Relaxed crystal structures

Cs2KFeF6 (Fm-3m), relaxed in HSE06:
{"group": "Fm-3m", "cell": {"a": 9.123}, "sites": [["Cs", "8c", 0.25, 0.25, 0.25], ["K", "4b", 0.5, 0.5, 0.5], ["Fe", "4a", 0, 0, 0], ["F", "24e", 0.2136, 0, 0]]}

Rb2KFeF6 (P21/c), relaxed in r2SCAN+U:
{"group": "P2_1/n", "cell": {"a": 6.288, "b": 6.245, "c": 8.867, "beta": 89.73}, "sites": [["Fe", "2a", 0, 0, 0], ["K", "2d", 0, 0, 0.5], ["Rb", "4e", 0.5028, 0.9811, 0.2509], ["F", "4e", 0.0487, 0.0079, 0.2164], ["F", "4e", 0.7589, 0.1919, 0.0251], ["F", "4e", 0.1882, 0.2447, 0.9739]]}

KTl2FeF6 (C2/m), relaxed in r2SCAN+U:
{"group": "C2/m", "cell": {"a": 10.586, "b": 6.074, "c": 6.48, "beta": 123.6}, "sites": [["K", "2a", 0, 0, 0], ["Tl", "4i", 0.241, 0, 0.7291], ["Fe", "2d", 0, 0.5, 0.5], ["F", "4i", 0.2904, 0, 0.2213], ["F", "8j", 0.0492, 0.272, 0.3428]]}

Rb2KFeF5 (Ima2), relaxed in r2SCAN+U:
{"group": "Ima2", "cell": {"a": 18.716, "b": 5.917, "c": 5.899}, "sites": [["Rb", "8c", 0.1044, 0.0009, 0.49], ["Fe", "4a", 0, 0, -0.0097], ["K", "4b", 0.25, 0.9836, -0.0177], ["F", "8c", 0.9997, 0.2502, 0.2401], ["F", "8c", 0.1089, 0.0008, -0.0094], ["F", "4b", 0.25, 0.9782, 0.5088]]}

Rb2KFeF5 (Imm2), relaxed in r2SCAN+U:
{"group": "Imm2", "cell": {"a": 6.297, "b": 6.415, "c": 8.35}, "sites": [["Rb", "2a", 0, 0, 0], ["Rb", "2a", 0, 0, 0.4963], ["K", "2b", 0, 0.5, 0.2287], ["Fe", "2b", 0, 0.5, 0.7494], ["F", "2b", 0, 0.5, 0.5135], ["F", "8e", 0.2205, 0.2757, 0.7813]]}

Rb2KFeF6 (C2/m), relaxed in HSE06:
{"group": "C2/m", "cell": {"a": 10.883, "b": 6.273, "c": 6.382, "beta": 125}, "sites": [["K", "2a", 0, 0, 0], ["Rb", "4i", 0.2468, 0, 0.7422], ["Fe", "2d", 0, 0.5, 0.5], ["F", "4i", 0.2869, 0, 0.2268], ["F", "8j", 0.033, 0.2814, 0.3213]]}

Rb2KFeF6 (P21/c), relaxed in PBEsol:
{"group": "P2_1/n", "cell": {"a": 6.247, "b": 6.273, "c": 8.851, "beta": 89.66}, "sites": [["Fe", "2a", 0, 0, 0], ["K", "2d", 0, 0, 0.5], ["Rb", "4e", 0.5055, 0.9716, 0.2512], ["F", "4e", 0.057, 0.0141, 0.2158], ["F", "4e", 0.7535, 0.1861, 0.0284], ["F", "4e", 0.1826, 0.2481, 0.9677]]}
